Relaxed structures: amorphous Si81Li12B7 oxide

A learned potential made each cell by melting and quenching, and DFT then relaxed it at 0 K.

A cell of the glass, with its volume free (B2Li4O63Si29), relaxed in r2SCAN+rVV10:
98
Lattice="10.985 0 0 0 10.985 0 0 0 10.985" pbc="T T T"
Si 8.055 6.202 0.125
O 2.034 8.879 0.319
Si 2.245 5.653 0.527
O 5.84 0.065 0.62
Si 0.964 2.762 0.639
O 10.327 2.981 0.575
O 8.3 10.075 0.608
O 1.769 4.13 0.663
Si 4.594 1.053 0.879
O 9.147 5.356 0.958
O 6.735 6.66 0.964
O 10.527 8.671 1.003
O 3.719 5.8 1.219
O 1.082 6.537 1.199
Si 1.031 8.155 1.318
O 3.254 0.268 1.446
O 7.743 3.173 1.443
Si 9.23 3.84 1.521
Si 6.997 10.375 1.533
O 5.175 2.198 1.839
O 1.506 2.102 2.018
O 6.377 9.007 2.112
Si 6.353 3.184 2.361
O 5.723 4.638 2.401
Si 6.663 7.454 2.404
Si 2.046 0.623 2.488
O 0.624 10.82 2.561
O 7.389 0.303 2.801
Si 4.362 5.588 2.801
O 1.461 8.388 2.861
O 9.851 3.938 2.999
O 8.155 7.366 3.068
O 5.407 6.865 3.181
O 9.637 9.63 3.294
Li 1.785 3.529 3.391
B 10.885 10.17 3.546
O 3.642 4.148 3.577
O 3.116 6.468 3.615
O 6.856 2.627 3.81
O 2.815 0.653 3.89
O 9.368 1.593 3.933
Si 7.775 1.291 4.024
Si 2.507 7.876 4.004
Si 8.955 8.356 4.07
O 3.524 9.103 4.289
Si 10.082 3.016 4.351
O 0.634 2.981 4.706
O 0.434 9.996 4.805
Si 3.639 10.605 4.832
O 10.161 7.636 4.874
O 5.239 10.868 4.911
Si 3.907 4.029 5.167
O 7.904 8.85 5.185
O 1.686 7.757 5.411
O 7.519 0.766 5.544
O 5.232 4.913 5.484
O 9.168 3.598 5.575
Si 0.306 8.569 5.603
O 3.874 2.525 5.724
O 2.653 4.692 5.997
Si 6.197 0.133 6.22
O 3.125 0.044 6.329
Li 1.107 3.453 6.459
O 6.334 7.206 6.474
Si 5.405 5.936 6.745
Si 7.341 8.457 6.652
Si 3.817 1.41 6.904
B 2.715 5.761 6.857
O 3.894 6.397 7.145
O 10.899 8.918 7.114
O 6.529 9.788 7.08
Si 9.325 3.801 7.172
O 5.372 1.095 7.254
O 8.766 5.349 7.511
O 1.555 6.038 7.486
O 10.717 3.303 7.74
O 8.501 8.118 7.728
O 6.036 5.053 7.938
O 8.058 3.186 8.137
O 2.928 1.942 8.155
Si 9.983 8.389 8.339
Si 7.54 4.728 8.421
Si 1.44 6.92 8.833
O 2.16 8.347 8.754
O 10.814 7.138 9.012
Li 10.535 2.286 9.233
O 9.868 9.531 9.511
Si 2.769 1.283 9.64
O 2.747 10.685 9.558
O 7.544 5.237 9.941
O 2.242 6.033 9.948
Si 2.98 9.104 9.965
O 4.422 8.565 10.208
O 1.339 1.88 10.288
O 4.028 1.787 10.524
O 8.629 7.602 10.59
Li 4.975 7.055 10.974
Si 9.335 9.013 10.967

A cell of the glass, with its volume free (B3Li5O65Si29), relaxed in r2SCAN+rVV10:
102
Lattice="11.0279 0 0 0 11.0279 0 0 0 11.0279" pbc="T T T"
O 4.248 4.796 0.139
O 8.278 2.353 0.204
Si 3.111 3.63 0.164
O 5.235 9.097 0.383
O 1.681 4.265 0.519
Si 9.824 2.435 0.688
Si 0.261 4.99 0.756
O 0.186 8.364 0.836
Si 5.787 10.491 0.996
O 2.11 0.093 1.084
O 3.436 2.497 1.284
O 10.145 3.933 1.364
O 10.018 1.231 1.693
O 4.648 0.197 1.834
O 7.111 10.112 1.844
Si 3.235 0.986 1.865
O 0.468 6.07 1.927
O 2.561 7.935 1.939
Si 0.955 7.626 2.037
O 5.056 6.635 2.492
Li 5.322 4.863 2.951
Si 3.689 7.27 2.954
Li 8.96 4.529 3.103
Li 6.772 6.955 3.198
O 8.828 8.354 3.15
Si 7.867 9.699 3.221
Si 10.042 0.816 3.284
O 2.888 1.124 3.438
O 2.693 6.095 3.512
O 0.387 8.057 3.498
O 0.281 0.021 3.649
O 8.629 0.02 3.666
O 7.16 5.088 3.784
O 9.998 2.352 3.994
O 1.266 3.813 4.015
O 4.056 8.36 4.141
O 6.687 8.996 4.138
Si 9.97 7.91 4.29
O 3.819 4.079 4.504
Si 2.382 4.891 4.492
O 4.916 10.833 4.514
Li 0.66 9.69 4.639
O 9.753 6.316 4.718
Si 3.514 0.554 4.799
Si 5.227 9.274 4.785
Si 0.169 2.977 4.897
Si 6.903 4.752 5.333
O 6.121 3.297 5.454
O 10.048 8.845 5.543
O 2.567 10.453 5.509
Si 4.518 3.233 5.73
O 0.905 1.829 5.767
O 3.891 1.763 5.806
O 10.566 4.083 5.872
O 1.886 5.59 5.877
Si 9.717 5.421 6.113
O 5.899 5.818 6.078
O 8.217 4.839 6.26
O 5.353 9.042 6.373
O 1.641 8.194 6.579
Si 2.114 9.724 6.898
Si 2.226 6.707 7.005
O 4.167 4.09 7.055
O 3.825 6.793 7.14
Si 0.777 1.226 7.26
Si 4.848 5.558 7.286
Li 10.417 8.339 7.271
O 0.808 10.609 7.312
O 10.182 6.285 7.42
Si 4.928 9.51 7.848
O 10.462 1.816 7.923
O 3.317 9.657 7.948
O 2.078 1.754 8.043
O 5.504 10.989 8.188
O 1.683 6.296 8.447
O 0.239 4.327 8.533
O 5.423 5.475 8.768
Si 10.366 3.088 8.936
Si 0.105 6.028 8.854
O 5.495 8.422 8.891
O 6.739 2.136 9
O 8.837 3.643 9.041
O 7.965 10.769 9.094
Si 6.57 0.553 9.239
B 2.692 1.784 9.248
O 10.912 7.817 9.182
O 3.119 2.993 9.71
B 8.466 9.78 9.907
O 2.895 0.659 9.994
Si 7.622 3.107 9.953
O 1.322 9.925 10.153
O 7.678 8.739 10.346
O 9.766 9.87 10.255
O 10.774 2.421 10.395
Si 5.56 5.305 10.354
Si 6.129 8.236 10.367
Si 0.047 8.919 10.362
O 10.743 5.716 10.456
O 6.732 4.246 10.632
O 6.12 0.424 10.781
B 2.073 10.878 10.757
O 6.093 6.724 10.877

A cell of the glass, with its volume free (B2Li4O63Si29), relaxed in r2SCAN+rVV10:
98
Lattice="11.2966 0 0 0 11.2966 0 0 0 11.2966" pbc="T T T"
Si 2.032 4.046 0.413
Si 6.39 6.654 0.399
O 4.005 10.252 0.369
Si 10.508 3.01 0.553
Si 7.749 4.097 0.629
Li 4.805 3.351 0.723
Si 9.001 0.443 0.976
O 10.217 1.494 1.081
O 0.604 3.623 1.143
O 9.289 3.908 1.147
O 9.633 10.266 1.102
O 7.132 5.505 1.236
O 2.092 7.087 1.221
O 3.252 4.297 1.412
O 0.087 8.359 1.445
O 6.765 3.015 1.467
O 5.427 7.365 1.532
O 5.285 0.901 1.638
Si 4.377 10.87 1.792
Li 3.61 6.008 2.039
B 1.258 7.893 1.958
O 7.916 0.723 2.172
Si 10.189 9.206 2.157
Si 6.584 1.641 2.299
O 8.97 8.22 2.575
O 3.011 11.169 2.606
O 5.208 9.769 2.651
Si 5.385 8.198 2.931
O 1.59 8.164 3.244
O 10.695 9.939 3.517
O 4.082 7.548 3.692
O 6.182 1.927 3.838
O 6.668 8.047 3.873
Si 8.269 7.972 4.01
Si 2.828 11.225 4.215
Li 1.017 3.418 4.414
Si 2.734 8.18 4.381
O 1.356 0.473 4.531
O 8.646 6.479 4.452
O 3.886 0.981 4.804
O 3.018 9.719 4.822
Si 5.224 1.786 5.144
O 8.84 9.06 5.094
Si 10.346 9.699 5.089
O 10.882 2.22 5.23
O 9.222 4.123 5.285
O 2.209 7.273 5.616
Si 8.395 5.457 5.655
Si 0.408 0.896 5.766
O 4.997 3.284 5.756
O 2.059 3.467 5.816
O 6.825 5.118 5.82
O 0.08 8.664 5.752
O 10.56 11.05 5.944
O 8.424 1.66 5.952
Si 9.594 2.766 6.061
O 5.981 0.891 6.276
Si 1.068 7.802 6.677
Si 5.943 4.138 6.759
O 8.941 6.076 7.019
O 1.215 1.287 7.092
Si 7.256 1.501 7.055
Si 1.922 2.827 7.238
O 6.854 3.019 7.54
O 0.143 6.745 7.459
O 9.826 2.977 7.643
O 1.892 8.63 7.791
O 5.396 5.003 8.014
O 3.28 2.647 8.119
Si 10.017 6.402 8.169
O 7.69 0.672 8.331
O 0.929 3.643 8.253
O 3.959 7.043 8.442
O 6.663 7.324 8.571
Si 10.74 3.631 8.833
Si 5.364 6.38 8.878
Si 2.958 8.217 8.931
O 10.265 5.146 9.119
O 9.327 7.56 9.062
O 3.904 9.474 9.217
O 7.87 9.618 9.336
Li 6.341 3.365 9.418
Si 7.835 8.027 9.483
Si 3.493 2.295 9.699
Si 7.387 11.112 9.657
O 3.313 0.667 9.78
O 5.819 11.1 9.978
Si 4.259 10.739 10.134
O 10.573 2.867 10.237
O 2.149 7.735 10.248
O 4.876 2.782 10.272
O 7.628 4.062 10.377
O 5.372 6.151 10.509
O 2.279 2.879 10.624
O 1.759 5.448 10.839
O 8.206 0.496 10.867
O 7.452 7.683 11.034
B 1.972 6.737 11.148

A cell of the glass, with its volume free (B3Li5O65Si29), relaxed in r2SCAN+rVV10:
102
Lattice="11.3885 0 0 0 11.3885 0 0 0 11.3885" pbc="T T T"
Si 8.37 7.213 0.156
Si 1.065 7.772 0.469
O 5.763 9.516 0.458
O 1.13 3.993 0.562
O 6.849 7.147 0.657
Li 4.225 1.797 0.902
O 7.926 10.917 0.932
O 4.269 7.399 1.022
Si 5.695 8.082 1.257
O 0.958 9.146 1.323
O 0.803 6.476 1.365
O 9.331 7.4 1.397
Si 1.016 4.952 1.925
Li 2.36 10.499 1.923
O 3.795 0.282 2.041
O 5.308 4.777 2.345
O 5.567 2.082 2.544
O 2.582 4.908 2.455
Si 7.821 10.709 2.553
O 10.936 10.719 2.626
B 0.277 9.434 2.667
O 5.808 8.14 2.878
O 8.319 9.233 2.942
O 6.267 10.933 2.935
Si 5.016 0.568 3.002
O 11.34 4.53 2.974
Si 9.341 7.937 2.967
O 10.877 8.375 3.169
Si 5.652 3.496 3.323
Si 3.929 5.081 3.252
O 8.697 0.409 3.375
O 1.43 9.734 3.526
Li 9.953 5.286 3.75
Si 10.176 11.332 3.896
O 4.031 6.493 4.021
O 8.86 6.825 4.003
O 7.057 3.64 4.114
Si 4.824 7.888 4.123
O 3.765 9.096 4.198
O 4.319 3.81 4.265
O 4.704 0.723 4.587
O 10.82 1.269 4.632
Si 2.311 9.554 4.8
O 9.954 10.216 5.115
Li 7.65 6.778 5.41
O 5.69 7.851 5.55
O 2.5 11.029 5.544
Si 7.514 3.415 5.644
O 9.097 3.077 5.657
Si 4.022 0.076 5.873
O 1.85 8.501 5.932
Si 10.194 1.92 5.978
O 6.593 2.298 6.324
O 4.735 10.125 6.386
O 7.226 4.792 6.48
Si 9.815 10.502 6.7
O 9.463 0.7 6.784
Si 5.148 8.667 6.888
O 11.312 2.446 7.049
O 4.309 1.16 7.089
Si 5.922 1.374 7.442
O 11.218 10.098 7.401
O 6.732 11.385 7.399
Si 2.275 8.389 7.497
O 3.852 7.983 7.561
O 8.688 9.717 7.568
O 6.301 8.843 7.992
Li 2.885 2.439 8.109
Si 7.297 4.988 8.121
O 7.797 6.536 8.139
B 0.901 10.613 8.061
O 1.442 7.254 8.223
O 2.029 9.849 8.219
Si 7.267 10.122 8.247
O 10.274 6.991 8.481
O 0.871 0.498 8.568
Si 11.36 1.855 8.587
O 8.432 3.937 8.649
O 6.031 1.995 8.898
O 3.511 3.806 8.953
O 5.951 4.874 8.957
O 9.852 1.772 9.191
Si 0.3 6.879 9.278
Si 8.872 6.994 9.254
O 0.863 2.816 9.531
Si 4.603 4.464 9.833
O 0.561 5.377 9.75
O 7.219 10.563 9.791
Si 9.041 3.028 9.872
O 8.506 8.266 10.234
Si 6.244 2.169 10.484
Si 0.361 4.003 10.55
O 8.751 5.954 10.552
O 0.082 7.867 10.55
O 4.175 5.792 10.668
O 7.796 2.504 10.766
O 10.157 3.738 10.783
O 5.191 3.308 10.96
O 2.453 7.448 11.013
O 5.827 0.779 11.255
B 3.63 6.838 11.328
Si 6.686 10.742 11.302

A cell of the glass, with its volume free (B2Li4O63Si29), relaxed in r2SCAN+rVV10:
98
Lattice="11.1993 0 0 0 11.1993 0 0 0 11.1993" pbc="T T T"
Si 2.961 3.129 0.237
O 1.482 7.051 0.223
O 0.454 9.454 0.18
O 1.687 2.161 0.402
O 2.519 4.664 0.394
Si 6.203 5.511 0.467
O 4.283 9.206 0.512
O 5.119 6.617 0.61
O 6.858 9.732 0.721
O 11.11 5.015 0.883
Si 1.382 5.626 1.008
Li 3.653 7.374 1.121
O 11.015 0.598 1.217
O 4.106 2.643 1.241
O 6.703 2.124 1.497
O 8.941 3.52 1.533
Si 5.477 9.841 1.505
O 4.939 0.157 1.61
Si 0.827 1.744 1.725
O 6.57 4.719 1.829
Si 5.205 1.694 1.956
Si 10.287 4.248 2.125
Si 7.464 3.428 2.155
O 0.087 2.971 2.419
O 2 5.823 2.5
O 7.866 7.579 2.705
O 1.833 1.175 2.871
O 5.715 9.192 2.965
O 10.055 5.223 3.304
Li 9.391 6.852 3.274
O 5.15 1.863 3.581
O 1.466 7.923 3.735
Si 6.837 8.162 3.7
O 7.407 3.195 3.78
O 0.518 10.409 3.922
Si 1.922 6.384 4.004
Si 1.412 0.528 4.284
Si 6.475 2.079 4.492
O 5.805 7.176 4.515
O 7.361 0.705 4.619
Si 0.586 8.949 4.607
O 3.378 6.405 4.734
O 10.318 8.256 4.718
O 1.024 5.532 4.992
O 2.738 0.025 5.072
O 7.662 8.748 5.069
O 0.606 1.561 5.233
Si 4.492 7.397 5.37
O 3.982 8.928 5.452
Si 9.139 8.864 5.689
O 9.478 10.456 5.682
Si 8.41 0.449 5.819
O 6 2.488 5.987
O 1.392 9.166 6.03
Si 2.853 9.923 6.03
O 9.284 1.785 6.055
Si 10.81 2.215 6.326
O 10.818 3.806 6.354
Si 0.726 4.988 6.491
Li 3.68 5.055 6.869
O 4.653 6.872 6.911
O 7.552 0.103 7.152
O 2.015 4.397 7.221
O 9.469 8.253 7.162
O 0.048 6.249 7.258
Si 5.564 2.341 7.523
O 3.23 10.369 7.525
O 4.408 1.213 7.73
O 0.145 1.666 7.82
O 4.952 3.796 7.929
Si 10.308 7.211 8.118
B 3.963 0.039 8.281
Li 2.009 2.908 8.316
Si 5.066 6.972 8.49
Si 7.726 0.785 8.611
O 6.778 2.095 8.561
O 6.613 6.568 8.629
B 10.606 1.058 8.832
O 9.253 1.218 8.878
O 9.211 6.343 8.924
O 4.065 5.827 9.11
O 0.045 7.966 9.228
O 4.876 8.423 9.152
Si 4.568 4.311 9.445
O 4.166 10.895 9.597
Si 7.858 6.828 9.659
O 7.188 10.922 9.672
O 0.062 0.334 9.781
O 3.422 3.178 9.849
O 8.004 8.418 9.926
O 2.45 8.834 9.853
Si 3.949 9.348 10.108
Si 1.056 8.287 10.441
O 5.682 4.323 10.577
Si 7.832 9.825 10.674
O 7.625 5.997 11.002
O 9.25 10.394 11.141
Si 10.786 10.801 11.179

A cell of the glass, with its volume free (B3Li3O64Si29), relaxed in r2SCAN+rVV10:
99
Lattice="11.2053 0 0 0 11.2053 0 0 0 11.2053" pbc="T T T"
O 9.58 3.604 0.066
O 11.158 5.71 0.24
Si 3.916 10.8 0.256
O 1.03 3.326 0.363
Si 2.621 3.592 0.393
O 0.705 0.658 0.48
Si 2.219 8.303 0.622
O 7.238 4.275 0.731
O 2.783 5.16 0.698
Si 6.249 5.567 0.683
Si 10.635 7.162 0.717
O 2.79 9.804 0.848
O 7.068 6.934 0.929
O 0.72 8.014 1.168
O 4.609 0.562 1.353
O 3.298 7.462 1.498
O 3.326 2.826 1.613
O 9.72 0.041 1.82
O 5.104 5.48 1.797
Si 0.1 0.316 1.925
Si 3.55 5.926 1.894
O 9.58 7.038 1.94
O 7.957 9.174 1.993
Si 8.041 7.561 2.068
Si 4.112 1.677 2.41
O 0.789 10.22 2.638
Si 8.578 10.506 2.753
Li 7.321 2.232 2.859
O 0.517 1.52 2.974
O 7.493 0.374 3.166
O 5.384 2.202 3.266
O 3.108 0.939 3.423
O 3.074 5.57 3.386
O 7.469 6.862 3.402
O 9.352 9.874 4.036
B 0.888 9.973 3.985
Si 1.66 1.19 4.098
Li 6.043 0.456 4.229
O 6.86 3.506 4.535
O 0.47 8.783 4.506
B 5.528 2.894 4.614
O 1.302 10.98 4.83
O 4.46 3.792 4.874
Si 3.594 5.139 4.865
Si 8.043 6.724 4.904
O 9.513 7.353 4.952
Si 10.126 8.838 4.997
O 1.826 2.377 5.134
O 8.206 5.219 5.421
O 4.497 6.345 5.466
O 5.572 1.793 5.618
B 7.576 4.032 5.578
O 2.241 4.865 5.751
O 6.936 7.535 5.762
Si 1.718 3.439 6.323
Si 5.452 7.309 6.333
O 4.725 8.776 6.348
O 9.95 9.416 6.465
O 7.706 3.427 6.801
O 0.227 3.239 6.921
O 4.517 0.194 7.226
Si 5.489 1.501 7.201
O 2.617 3.058 7.606
Si 4.426 9.817 7.555
O 7.015 1.194 7.845
O 5.735 6.629 7.793
Si 10.06 8.943 8.014
Si 8.008 2.519 8.086
O 0.435 8.403 8.143
O 9.555 2.095 8.239
O 5.018 2.718 8.174
O 9.166 7.537 8.217
O 3.005 9.405 8.184
Si 11.054 2.713 8.414
O 5.756 9.644 8.503
Li 7.797 10.651 8.481
O 3.829 5.165 8.622
Si 3.703 3.54 8.671
O 9.427 10.062 8.908
Si 1.651 8.982 9.007
Si 4.954 6.2 9.147
O 0.808 1.63 9.171
O 11.129 4.078 9.305
O 7.614 3.256 9.474
Si 8.618 7.329 9.718
O 1.029 10.302 9.661
O 4.648 7.636 9.847
Si 5.765 8.819 9.907
O 8.424 5.715 10.003
O 7.253 8.215 9.972
Si 1.388 0.533 10.225
O 3.311 3.197 10.195
O 2.104 7.997 10.226
O 3.048 0.519 10.404
O 5.704 5.435 10.355
Si 8.221 4.219 10.622
O 9.776 7.842 10.739
Si 11.045 4.206 10.921
O 5.194 9.923 10.945
